Relaxed structures: MnZn3Te4

In MnZn3Te4, one Te atom in 16 was replaced by Sb or Bi. All runs used one cell of 32 atoms, in which the atoms and the lattice relaxed.

Sb substituting for Te in MnZn3Te4 (P-42m), 1 in 16, spin-polarized, relaxed in PBEsol:
32
Lattice="6.0728 -6.0728 0 -6.073 -6.073 0.0326 0.0323 -6.0405 -12.215" pbc="T T T"
Zn -2.99 -9.063 -12.155
Zn 3.013 -9.133 -12.194
Sb 1.496 -10.649 -10.744
Te -1.502 -13.647 -10.646
Te -4.515 -10.588 -10.65
Te -1.482 -7.555 -10.644
Zn 2.987 -12.098 -9.183
Zn 0.047 -9.159 -9.183
Zn 0.023 -15.164 -9.12
Zn -3.018 -12.123 -9.12
Te 4.553 -10.605 -7.654
Te 1.541 -7.592 -7.654
Te 1.556 -13.664 -7.606
Te -1.518 -10.589 -7.606
Mn 0.014 -12.131 -6.087
Zn -3.029 -9.102 -6.051
Zn 3.064 -9.081 -6.113
Mn 0.014 -6.058 -6.117
Te 1.556 -10.589 -4.57
Te 4.565 -7.581 -4.561
Te 1.533 -4.54 -4.551
Te -1.502 -7.575 -4.55
Zn 0.031 -9.089 -3.039
Zn -3.016 -6.041 -3.039
Zn 3.069 -6.046 -3.037
Zn 0.027 -3.003 -3.037
Te -1.491 -10.583 -1.507
Te -4.51 -7.564 -1.507
Te 1.56 -7.578 -1.504
Te -1.505 -4.513 -1.504
Mn -0.048 -6.121 -0.015
Mn 6.064 -6.081 -0.004
